Relaxed structures: I4/mmm In(101) on P4/mmm MnGa(001)

5 cells of In(101) on 6 of MnGa(001), with [1-3-1] along [100]; the film is strained by −0.1% and −3.6% in the plane and +3.2% along its normal. The learned potential PET-MAD placed the film on the substrate, for up to three pairs of terminations. DFT then relaxed up to 6 Å on each side of the interface, with the rest of the substrate held and the rest of the film rigid, and the same atoms of each slab alone.

The interface (Ga24In25Mn24), relaxed in r2SCAN+rVV10:
73
Lattice="-5.5319 0 0 -2.7659 -8.2978 0 0 0 40.32" pbc="T T F"
Ga -6.915 -6.915 7.152
Ga -4.149 -6.915 7.152
Ga -4.149 -4.149 7.152
Ga -1.383 -4.149 7.152
Ga -4.149 -1.383 7.152
Ga -1.383 -1.383 7.152
Mn -5.532 -5.532 8.973
Mn -2.766 -5.532 8.973
Mn -5.532 -2.766 8.973
Mn -2.766 -2.766 8.973
Mn -2.766 0 8.973
Mn 0 0 8.973
Ga -6.915 -6.915 10.793
Ga -4.149 -6.915 10.793
Ga -4.149 -4.149 10.793
Ga -1.383 -4.149 10.793
Ga -4.149 -1.383 10.793
Ga -1.383 -1.383 10.793
Mn -5.532 -5.532 12.614
Mn -2.766 -5.532 12.614
Mn -5.532 -2.766 12.614
Mn -2.766 -2.766 12.614
Mn -2.766 0 12.614
Mn 0 0 12.614
Ga -6.915 -6.915 14.435
Ga -4.149 -6.915 14.435
Ga -4.149 -4.149 14.435
Ga -1.383 -4.149 14.435
Ga -4.149 -1.383 14.435
Ga -1.383 -1.383 14.435
Mn -5.535 -8.296 16.25
Mn -5.533 -5.53 16.25
Mn -2.764 -5.531 16.251
Mn -5.532 -2.766 16.252
Mn -2.766 -2.765 16.251
Mn -5.531 -0.001 16.25
Ga -4.149 -6.913 18.049
Ga -6.916 -6.913 18.076
Ga -6.914 -4.151 18.07
Ga -4.151 -4.144 18.058
Ga -4.151 -1.378 18.069
Ga -1.382 -1.385 18.057
Mn -5.521 -8.297 19.837
Mn -2.784 -8.294 19.842
Mn -5.517 -5.534 19.844
Mn -2.778 -5.528 19.841
Mn -5.534 -2.764 19.846
Mn -2.767 -2.763 19.84
In -4.153 -6.896 22.001
In -1.388 -1.689 22.049
In -4.152 -3.8 22.054
In -6.919 -4.939 22.152
In -4.154 -0.514 22.158
In -4.045 -6.947 24.943
In -6.809 -5.301 25.036
In -4.053 -3.623 24.995
In -1.293 -1.966 24.985
In -4.05 -0.287 25.051
In -5.955 -6.84 27.732
In -3.189 -5.181 27.732
In -5.955 -3.521 27.732
In -3.189 -1.861 27.732
In -0.423 -0.202 27.732
In -2.276 -6.828 30.47
In -5.042 -5.168 30.47
In -2.276 -3.509 30.47
In -5.042 -1.849 30.47
In -2.276 -0.189 30.47
In -4.137 -6.806 33.23
In -6.903 -5.147 33.23
In -4.137 -3.487 33.23
In -1.371 -1.828 33.23
In -4.137 -0.168 33.23

The strained slab of I4/mmm In(101) alone (In25), relaxed in r2SCAN+rVV10:
25
Lattice="-5.5319 0 0 -2.7659 -8.2978 0 0 0 24" pbc="T T F"
In -7.702 -6.718 6.506
In -4.936 -5.058 6.506
In -2.17 -3.398 6.506
In -4.936 -1.739 6.506
In -2.17 -0.079 6.506
In -4.084 -6.689 9.231
In -6.85 -5.029 9.231
In -4.084 -3.37 9.231
In -1.318 -1.71 9.231
In -4.084 -0.051 9.231
In -5.939 -6.69 11.983
In -3.173 -5.031 11.983
In -5.939 -3.371 11.983
In -3.173 -1.712 11.983
In -0.407 -0.052 11.983
In -2.261 -6.678 14.721
In -5.027 -5.018 14.721
In -2.261 -3.359 14.721
In -5.027 -1.699 14.721
In -2.261 -0.04 14.721
In -4.121 -6.657 17.481
In -6.887 -4.997 17.481
In -4.121 -3.337 17.481
In -1.355 -1.678 17.481
In -4.121 -0.018 17.481
